Relaxed structures: Pnma SrCO3(100) on P3221 SiO2(10-10)

2 cells of SrCO3(100) on 3 of SiO2(10-10), with [010] along [1-210]; the film is strained by −4.0% and −4.6% in the plane and +5.4% along its normal. The learned potential PET-MAD placed the film on the substrate, for up to three pairs of terminations. DFT then relaxed up to 6 Å on each side of the interface, with the rest of the substrate held and the rest of the film rigid, and the same atoms of each slab alone.

The interface (28 C, 174 O, 45 Si and 28 Sr atoms), relaxed in r2SCAN+rVV10:
275
Lattice="4.874 0 0 0 16.1483 0 0 0 57.6" pbc="T T F"
O 4.473 4.505 7.128
O 4.473 9.888 7.128
O 4.473 15.271 7.128
Si 4.843 3.753 8.379
Si 4.843 9.136 8.379
Si 4.843 14.519 8.379
O 4.135 2.419 8.921
O 4.135 7.802 8.921
O 4.135 13.184 8.921
O 1.075 4.196 9.475
O 1.075 9.578 9.475
O 1.075 14.961 9.475
O 2.128 1.178 10.065
O 2.128 6.56 10.065
O 2.128 11.943 10.065
Si 3.595 1.794 10.311
Si 3.595 7.177 10.311
Si 3.595 12.559 10.311
Si 1.16 5.38 10.587
Si 1.16 10.763 10.587
Si 1.16 16.146 10.587
O 4.555 0.599 10.817
O 4.555 5.982 10.817
O 4.555 11.364 10.817
O 3.562 2.972 11.413
O 3.562 8.355 11.413
O 3.562 13.738 11.413
O 1.696 4.76 11.97
O 1.696 10.143 11.97
O 1.696 15.526 11.97
Si 2.619 3.579 12.574
Si 2.619 8.961 12.574
Si 2.619 14.344 12.574
O 1.676 2.396 13.138
O 1.676 7.778 13.138
O 1.676 13.161 13.138
O 3.544 4.193 13.738
O 3.544 9.575 13.738
O 3.544 14.958 13.738
O 4.529 1.19 14.307
O 4.529 6.573 14.307
O 4.529 11.956 14.307
Si 1.132 1.794 14.533
Si 1.132 7.177 14.533
Si 1.132 12.56 14.533
Si 3.569 0 14.833
Si 3.569 5.383 14.833
Si 3.569 10.765 14.833
O 2.092 0.604 15.059
O 2.092 5.987 15.059
O 2.092 11.37 15.059
O 1.107 2.984 15.627
O 1.107 8.367 15.627
O 1.107 13.75 15.627
O 4.112 4.779 16.225
O 4.112 10.161 16.225
O 4.112 15.544 16.225
Si 0.173 3.588 16.793
Si 0.173 8.971 16.793
Si 0.173 14.354 16.793
O 4.112 2.398 17.362
O 4.112 7.781 17.362
O 4.112 13.164 17.362
O 1.107 4.193 17.959
O 1.107 9.575 17.959
O 1.107 14.958 17.959
O 2.092 1.19 18.528
O 2.092 6.573 18.528
O 2.092 11.956 18.528
Si 3.569 1.794 18.754
Si 3.569 7.177 18.754
Si 3.569 12.56 18.754
Si 1.132 0 19.054
Si 1.132 5.383 19.054
Si 1.132 10.765 19.054
O 4.529 0.604 19.28
O 4.529 5.987 19.28
O 4.529 11.37 19.28
O 3.544 2.984 19.848
O 3.544 8.367 19.848
O 3.544 13.75 19.848
O 1.675 4.779 20.446
O 1.675 10.161 20.446
O 1.675 15.544 20.446
Si 2.61 3.588 21.014
Si 2.61 8.971 21.014
Si 2.61 14.354 21.014
O 1.675 2.398 21.583
O 1.675 7.781 21.583
O 1.675 13.164 21.583
O 3.544 4.193 22.18
O 3.544 9.575 22.18
O 3.544 14.958 22.18
O 4.529 1.19 22.749
O 4.529 6.573 22.749
O 4.529 11.956 22.749
Si 1.132 1.794 22.975
Si 1.132 7.177 22.975
Si 1.132 12.56 22.975
Si 3.557 5.405 23.23
Si 3.565 0.004 23.264
Si 3.603 10.722 23.325
O 2.086 0.6 23.501
O 2.072 5.961 23.463
O 2.133 11.392 23.513
O 1.091 2.973 24.035
O 1.168 8.33 24.113
O 1.066 13.725 24.149
O 4.196 4.881 24.577
O 4.14 9.996 24.685
O 4.081 15.551 24.662
Si 0.266 3.75 25.162
Si 0.182 14.441 25.315
Si 0.431 9.049 25.371
O 4.098 2.744 25.882
O 1.442 4.4 26.015
O 1.431 10.082 26.127
O 4.21 13.359 26.141
O 0.046 7.896 26.449
O 1.01 15.279 26.467
O 1.745 1.608 26.748
O 3.573 5.752 26.913
Si 3.202 2.24 27.11
Si 0.781 0.453 27.344
Si 2.243 4.958 27.282
O 3.369 11.374 27.445
Si 1.871 10.829 27.476
O 4.096 0.924 27.577
Si 4.629 6.78 27.647
Si 4.286 12.708 27.644
O 0.939 12.098 27.857
O 2.796 3.557 28.041
O 1.125 5.837 28.073
O 1.883 9.738 28.715
O 1.295 0.233 28.935
O 4.046 13.659 28.895
O 4.007 7.303 28.962
C 1.325 1.492 29.635
O 0.282 2.159 29.625
C 0.978 9.444 29.673
O 4.843 10.193 29.813
O 2.397 1.755 30.187
Sr 3.82 15.917 30.332
O 1.25 8.478 30.407
Sr 0.816 12.369 30.597
Sr 1.217 4.29 30.686
Sr 3.624 8.254 31.025
O 3.643 4.184 31.512
O 2.272 14.235 31.519
O 3.253 12.223 31.565
C 3.309 13.491 31.708
C 3.647 5.442 31.802
O 2.538 6.072 31.91
O 4.758 6.064 31.916
O 4.439 14.056 31.968
O 0.158 0.895 32.307
C 1.224 1.541 32.642
O 1.187 2.827 32.776
O 1.029 11.024 32.822
O 2.292 0.897 32.925
C 1.087 9.741 32.928
O 2.219 9.144 32.99
O 0.01 9.059 33.057
Sr 3.636 2.812 33.806
Sr 1.097 15.028 33.788
Sr 1.188 6.92 33.897
Sr 3.551 11.029 33.928
O 2.445 13.155 34.838
O 3.56 15.079 34.775
O 2.519 4.934 34.861
O 4.734 4.955 34.87
C 3.62 5.59 34.893
O 3.611 6.875 34.877
C 3.558 13.802 34.894
O 4.657 13.154 34.993
C 1.165 1.447 35.932
O 0.049 2.083 35.909
O 2.279 2.082 35.909
C 1.165 9.521 35.932
O 0.049 10.157 35.909
O 2.279 10.156 35.909
O 1.166 0.173 36.047
O 1.166 8.247 36.047
Sr 1.165 4.218 36.92
Sr 1.165 12.293 36.92
Sr 3.601 0.182 37.017
Sr 3.601 8.256 37.017
O 3.603 4.211 37.891
O 3.603 12.285 37.891
C 3.601 5.483 38.005
O 2.489 6.119 38.028
O 4.711 6.115 38.028
C 3.601 13.557 38.005
O 2.489 14.194 38.028
O 4.711 14.189 38.028
O 0.042 1.009 39.03
O 2.284 1.007 39.031
C 1.168 1.643 39.048
O 0.042 9.083 39.03
O 2.284 9.082 39.031
C 1.168 9.717 39.048
O 1.163 2.912 39.156
O 1.163 10.986 39.156
Sr 1.163 6.948 40.033
Sr 1.163 15.022 40.033
Sr 3.6 2.912 40.134
Sr 3.6 10.986 40.134
O 3.599 6.95 41.012
O 3.599 15.024 41.012
O 2.482 5.048 41.141
O 4.72 5.047 41.142
C 3.604 5.678 41.123
O 2.482 13.123 41.141
O 4.72 13.121 41.142
C 3.604 13.752 41.123
O 0.049 2.083 42.141
O 2.279 2.082 42.141
O 0.049 10.157 42.141
O 2.279 10.156 42.141
C 1.165 1.447 42.164
C 1.165 9.521 42.164
O 1.166 0.173 42.278
O 1.166 8.247 42.278
Sr 3.601 0.182 43.249
Sr 1.165 4.218 43.152
Sr 3.601 8.256 43.249
Sr 1.165 12.293 43.152
O 3.603 4.211 44.123
O 3.603 12.285 44.123
C 3.601 5.483 44.237
C 3.601 13.557 44.237
O 2.489 6.119 44.26
O 4.711 6.115 44.259
O 2.489 14.194 44.26
O 4.711 14.189 44.259
O 0.055 1.024 45.276
O 2.27 1.024 45.27
C 1.163 1.669 45.294
O 0.055 9.098 45.276
O 2.27 9.098 45.27
C 1.163 9.743 45.294
O 1.162 2.948 45.408
O 1.162 11.022 45.408
Sr 1.163 6.952 46.25
Sr 1.163 15.026 46.25
Sr 3.599 2.927 46.395
Sr 3.599 11.001 46.395
O 3.602 6.979 47.212
O 3.602 15.053 47.212
C 3.602 5.694 47.343
C 3.602 13.768 47.343
O 2.493 5.06 47.375
O 4.709 5.056 47.358
O 2.493 13.134 47.375
O 4.709 13.13 47.358
C 1.156 1.517 48.436
C 1.156 9.591 48.436
O 1.157 0.229 48.456
O 0.048 2.153 48.476
O 2.264 2.154 48.461
O 1.157 8.303 48.456
O 0.048 10.227 48.476
O 2.264 10.229 48.461
Sr 3.589 0.133 49.356
Sr 3.589 8.207 49.356
Sr 1.161 4.367 49.476
Sr 1.161 12.441 49.476
O 3.603 4.299 50.421
C 3.599 5.588 50.448
O 2.492 6.239 50.431
O 4.702 6.244 50.377
O 3.603 12.373 50.421
C 3.599 13.662 50.448
O 2.492 14.313 50.431
O 4.702 14.319 50.377

The strained slab of Pnma SrCO3(100) alone (28 C, 84 O and 28 Sr atoms), relaxed in r2SCAN+rVV10:
140
Lattice="4.874 0 0 0 16.1483 0 0 0 34.56" pbc="T T F"
C 1.172 1.552 6.939
C 1.172 9.625 6.939
O 1.174 0.263 6.964
O 0.065 2.207 6.963
O 2.278 2.21 6.997
O 1.173 8.336 6.964
O 0.065 10.282 6.966
O 2.277 10.284 6.993
Sr 3.611 0.342 7.905
Sr 3.61 8.416 7.905
Sr 1.167 4.175 8.008
Sr 1.168 12.249 8.008
O 3.606 4.269 8.917
C 3.605 5.559 8.937
O 2.495 6.197 8.902
O 4.716 6.197 8.914
O 3.607 12.343 8.917
C 3.607 13.633 8.937
O 2.497 14.271 8.903
O 4.717 14.271 8.913
O 0.066 1.037 10.004
O 2.285 1.035 10.017
C 1.176 1.674 10.034
O 0.065 9.111 10.005
O 2.284 9.109 10.016
C 1.175 9.748 10.034
O 1.176 2.96 10.166
O 1.175 11.034 10.166
Sr 1.173 6.974 10.967
Sr 1.173 15.049 10.967
Sr 3.612 2.928 11.121
Sr 3.612 11.002 11.121
O 3.611 6.999 11.954
O 3.611 15.073 11.954
O 2.502 5.074 12.104
O 4.721 5.075 12.109
C 3.611 5.72 12.08
O 2.502 13.148 12.104
O 4.721 13.149 12.108
C 3.611 13.794 12.08
C 1.176 1.449 13.131
O 0.059 2.085 13.108
O 2.289 2.084 13.108
C 1.176 9.523 13.131
O 0.059 10.159 13.108
O 2.289 10.159 13.108
O 1.177 0.175 13.246
O 1.177 8.249 13.246
Sr 1.176 4.221 14.119
Sr 1.176 12.295 14.119
Sr 3.612 0.184 14.217
Sr 3.612 8.258 14.217
O 3.614 4.213 15.091
O 3.614 12.287 15.091
C 3.612 5.485 15.205
O 2.5 6.122 15.227
O 4.721 6.117 15.227
C 3.612 13.559 15.205
O 2.5 14.196 15.227
O 4.721 14.192 15.227
O 0.053 1.011 16.229
O 2.295 1.01 16.231
C 1.179 1.645 16.247
O 0.053 9.085 16.229
O 2.295 9.084 16.231
C 1.179 9.719 16.247
O 1.173 2.914 16.355
O 1.173 10.988 16.355
Sr 1.173 6.95 17.233
Sr 1.173 15.024 17.233
Sr 3.611 2.914 17.333
Sr 3.611 10.988 17.333
O 3.61 6.952 18.211
O 3.61 15.026 18.211
O 4.731 5.049 18.341
O 2.493 5.051 18.34
C 3.614 5.681 18.322
O 2.493 13.125 18.34
O 4.731 13.123 18.341
C 3.614 13.755 18.322
O 0.059 2.085 19.34
O 2.289 2.084 19.34
O 0.059 10.159 19.34
O 2.289 10.159 19.34
C 1.176 1.449 19.363
C 1.176 9.523 19.363
O 1.177 0.175 19.478
O 1.177 8.249 19.478
Sr 3.612 0.184 20.448
Sr 1.176 4.221 20.351
Sr 3.612 8.258 20.448
Sr 1.176 12.295 20.351
O 3.614 4.213 21.322
O 3.614 12.287 21.322
C 3.612 5.485 21.437
C 3.612 13.559 21.437
O 2.5 6.122 21.459
O 4.721 6.117 21.459
O 2.5 14.196 21.459
O 4.721 14.192 21.459
O 0.065 1.026 22.476
O 2.281 1.026 22.47
C 1.173 1.672 22.493
O 0.065 9.1 22.476
O 2.281 9.101 22.47
C 1.173 9.746 22.493
O 1.173 2.951 22.607
O 1.173 11.025 22.607
Sr 1.174 6.955 23.449
Sr 1.174 15.029 23.449
Sr 3.61 2.929 23.594
Sr 3.61 11.004 23.594
O 3.613 6.981 24.411
O 3.613 15.055 24.411
C 3.613 5.697 24.543
C 3.613 13.771 24.543
O 2.504 5.062 24.574
O 4.72 5.058 24.557
O 2.504 13.136 24.574
O 4.72 13.132 24.557
C 1.167 1.519 25.636
C 1.167 9.593 25.636
O 1.167 0.231 25.655
O 0.058 2.155 25.675
O 2.275 2.157 25.66
O 1.167 8.305 25.655
O 0.058 10.229 25.675
O 2.275 10.231 25.66
Sr 3.6 0.135 26.556
Sr 3.6 8.209 26.556
Sr 1.172 4.369 26.675
Sr 1.172 12.443 26.675
O 3.614 4.302 27.62
C 3.61 5.59 27.647
O 2.503 6.242 27.63
O 4.713 6.247 27.576
O 3.614 12.376 27.62
C 3.61 13.664 27.647
O 2.503 14.316 27.63
O 4.713 14.321 27.576

The interface (28 C, 174 O, 45 Si and 28 Sr atoms), relaxed in r2SCAN+rVV10:
275
Lattice="4.874 0 0 0 16.1483 0 0 0 56" pbc="T T F"
O 0.984 3.945 6.73
O 0.984 9.328 6.73
O 0.984 14.711 6.73
O 2.753 0.761 6.968
O 2.753 6.143 6.968
O 2.753 11.526 6.968
Si 1.468 5.165 7.519
Si 1.468 10.547 7.519
Si 1.468 15.93 7.519
Si 3.839 1.584 7.737
Si 3.839 6.967 7.737
Si 3.839 12.349 7.737
O 0.406 1.032 7.825
O 0.406 6.415 7.825
O 0.406 11.797 7.825
O 3.558 2.802 8.681
O 3.558 8.185 8.681
O 3.558 13.568 8.681
O 1.97 4.863 9.083
O 1.97 10.246 9.083
O 1.97 15.629 9.083
Si 2.636 3.586 9.779
Si 2.636 8.969 9.779
Si 2.636 14.352 9.779
O 1.626 2.469 10.354
O 1.626 7.852 10.354
O 1.626 13.235 10.354
O 3.572 4.16 10.965
O 3.572 9.543 10.965
O 3.572 14.926 10.965
O 4.532 1.18 11.488
O 4.532 6.563 11.488
O 4.532 11.946 11.488
Si 1.129 1.802 11.733
Si 1.129 7.185 11.733
Si 1.129 12.568 11.733
Si 3.569 0 12.034
Si 3.569 5.383 12.034
Si 3.569 10.765 12.034
O 2.092 0.604 12.26
O 2.092 5.987 12.26
O 2.092 11.37 12.26
O 1.107 2.984 12.828
O 1.107 8.367 12.828
O 1.107 13.75 12.828
O 4.112 4.779 13.426
O 4.112 10.161 13.426
O 4.112 15.544 13.426
Si 0.173 3.588 13.994
Si 0.173 8.971 13.994
Si 0.173 14.354 13.994
O 4.112 2.398 14.563
O 4.112 7.781 14.563
O 4.112 13.164 14.563
O 1.107 4.193 15.161
O 1.107 9.575 15.161
O 1.107 14.958 15.161
O 2.092 1.19 15.729
O 2.092 6.573 15.729
O 2.092 11.956 15.729
Si 3.569 1.794 15.955
Si 3.569 7.177 15.955
Si 3.569 12.56 15.955
Si 1.132 0 16.255
Si 1.132 5.383 16.255
Si 1.132 10.765 16.255
O 4.529 0.604 16.481
O 4.529 5.987 16.481
O 4.529 11.37 16.481
O 3.544 2.984 17.049
O 3.544 8.367 17.049
O 3.544 13.75 17.049
O 1.675 4.779 17.647
O 1.675 10.161 17.647
O 1.675 15.544 17.647
Si 2.61 3.588 18.215
Si 2.61 8.971 18.215
Si 2.61 14.354 18.215
O 1.675 2.398 18.784
O 1.675 7.781 18.784
O 1.675 13.164 18.784
O 3.544 4.193 19.382
O 3.544 9.575 19.382
O 3.544 14.958 19.382
O 4.529 1.19 19.95
O 4.529 6.573 19.95
O 4.529 11.956 19.95
Si 1.132 1.794 20.176
Si 1.132 7.177 20.176
Si 1.132 12.56 20.176
Si 3.569 0 20.476
Si 3.569 5.383 20.476
Si 3.569 10.765 20.476
O 2.092 0.604 20.702
O 2.092 5.987 20.702
O 2.092 11.37 20.702
O 1.107 2.984 21.27
O 1.107 8.367 21.27
O 1.107 13.75 21.27
O 4.135 4.808 21.863
O 4.082 10.151 21.874
O 4.08 15.493 21.866
Si 0.174 8.976 22.423
Si 0.234 3.662 22.458
Si 0.23 14.388 22.457
O 4.182 7.751 23.011
O 4.149 2.537 23.11
O 4.302 13.148 23.171
O 1.215 4.357 23.536
O 1.232 15.096 23.493
O 1.087 9.669 23.564
O 2.06 12.055 24.056
O 2.074 1.361 24.273
O 2.26 6.659 24.405
Si 3.603 1.865 24.473
Si 3.753 7.244 24.487
Si 3.526 12.63 24.473
Si 1.147 0.082 24.655
Si 1.184 10.837 24.66
O 4.492 0.561 24.796
Si 1.297 5.404 24.776
O 4.711 6.064 25.027
O 4.419 11.218 25.051
O 3.881 8.555 25.431
O 3.444 13.75 25.586
O 3.76 2.915 25.687
O 1.986 10.281 25.929
O 1.591 15.571 26.034
O 1.819 4.621 26.07
Si 3.55 9.932 26.2
Si 2.217 14.191 26.626
Si 2.927 3.706 26.84
O 1.299 12.987 26.965
O 4.074 4.747 27.537
O 4.101 10.087 27.622
O 3.029 14.905 27.917
O 2.357 2.834 28.018
C 3.833 5.957 28.105
O 2.674 6.427 28.128
C 3.991 14.181 28.571
O 4.829 6.501 28.651
O 3.769 12.968 28.778
O 0.098 14.852 28.95
Sr 3.536 0.889 29.391
Sr 1.308 12.604 29.447
Sr 1.347 4.686 29.544
Sr 3.788 8.654 29.515
O 1.136 0.757 30.367
O 0.059 2.704 30.433
O 1.36 8.634 30.403
C 1.146 2.015 30.587
C 1.35 9.915 30.57
O 0.238 10.542 30.65
O 2.454 10.565 30.583
O 2.233 2.611 30.89
O 2.745 5.574 31.373
O 2.597 13.633 31.423
C 3.706 14.275 31.527
O 0.073 5.532 31.637
C 3.85 6.196 31.577
O 4.805 13.626 31.648
O 3.693 15.565 31.592
O 3.84 7.462 31.792
Sr 3.756 3.435 32.64
Sr 3.76 11.511 32.577
Sr 1.292 15.516 32.613
Sr 1.384 7.455 32.703
O 0.218 1.514 33.609
O 1.323 3.446 33.622
O 1.332 11.526 33.566
C 1.328 2.16 33.685
O 0.231 9.593 33.688
O 2.447 9.603 33.702
C 1.335 10.246 33.676
O 2.43 1.519 33.752
C 3.786 6.001 34.712
O 0.026 6.636 34.689
O 2.67 6.636 34.689
C 3.786 14.075 34.712
O 0.026 14.71 34.689
O 2.67 14.71 34.689
O 3.787 4.726 34.827
O 3.787 12.801 34.827
Sr 3.786 0.698 35.701
Sr 3.786 8.772 35.701
Sr 1.349 4.735 35.798
Sr 1.349 12.809 35.798
O 1.35 0.691 36.672
O 1.35 8.765 36.672
C 1.348 1.963 36.786
O 0.237 2.599 36.809
O 2.458 2.595 36.808
C 1.348 10.037 36.786
O 0.237 10.673 36.809
O 2.458 10.669 36.808
O 0.032 5.561 37.812
O 2.663 5.562 37.811
C 3.789 6.196 37.828
O 0.032 13.635 37.812
O 2.663 13.637 37.811
C 3.789 14.271 37.828
O 3.784 7.465 37.937
O 3.784 15.539 37.937
Sr 3.784 3.428 38.814
Sr 3.784 11.502 38.814
Sr 1.348 7.465 38.915
Sr 1.348 15.54 38.915
O 1.346 3.429 39.792
O 1.346 11.503 39.792
O 0.229 1.528 39.921
O 2.467 1.527 39.923
C 1.351 2.158 39.904
O 0.229 9.602 39.921
O 2.467 9.601 39.923
C 1.351 10.232 39.904
C 3.786 6.001 40.944
O 0.026 6.636 40.921
O 2.67 6.636 40.921
C 3.786 14.075 40.944
O 0.026 14.71 40.921
O 2.67 14.71 40.921
O 3.787 4.726 41.059
O 3.787 12.801 41.059
Sr 3.786 0.698 41.932
Sr 3.786 8.772 41.932
Sr 1.349 4.735 42.03
Sr 1.349 12.809 42.03
O 1.35 0.691 42.904
O 1.35 8.765 42.904
C 1.348 1.963 43.018
O 0.237 2.599 43.04
O 2.458 2.595 43.04
C 1.348 10.037 43.018
O 0.237 10.673 43.04
O 2.458 10.669 43.04
O 0.017 5.578 44.051
O 2.676 5.577 44.057
C 3.784 6.223 44.075
O 0.017 13.652 44.051
O 2.676 13.651 44.057
C 3.784 14.297 44.075
O 3.783 7.502 44.188
O 3.783 15.576 44.188
Sr 3.784 3.432 45.03
Sr 3.784 11.506 45.03
Sr 1.347 7.481 45.175
Sr 1.347 15.555 45.175
O 1.349 3.458 45.993
O 1.349 11.532 45.993
O 2.456 1.535 46.139
C 1.35 2.174 46.124
O 2.456 9.609 46.139
C 1.35 10.248 46.124
O 0.241 1.539 46.156
O 0.241 9.614 46.156
O 3.778 4.782 47.236
C 3.777 6.07 47.217
O 0.012 6.708 47.241
O 3.778 12.856 47.236
C 3.777 14.145 47.217
O 0.012 14.782 47.241
O 2.669 6.707 47.257
O 2.669 14.781 47.257
Sr 1.336 4.686 48.137
Sr 1.336 12.761 48.137
Sr 3.783 0.846 48.256
Sr 3.783 8.92 48.256
O 1.35 0.779 49.201
C 1.346 2.067 49.228
O 0.24 2.719 49.211
O 2.449 2.724 49.157
O 1.35 8.853 49.201
C 1.346 10.141 49.228
O 0.24 10.793 49.211
O 2.449 10.798 49.157
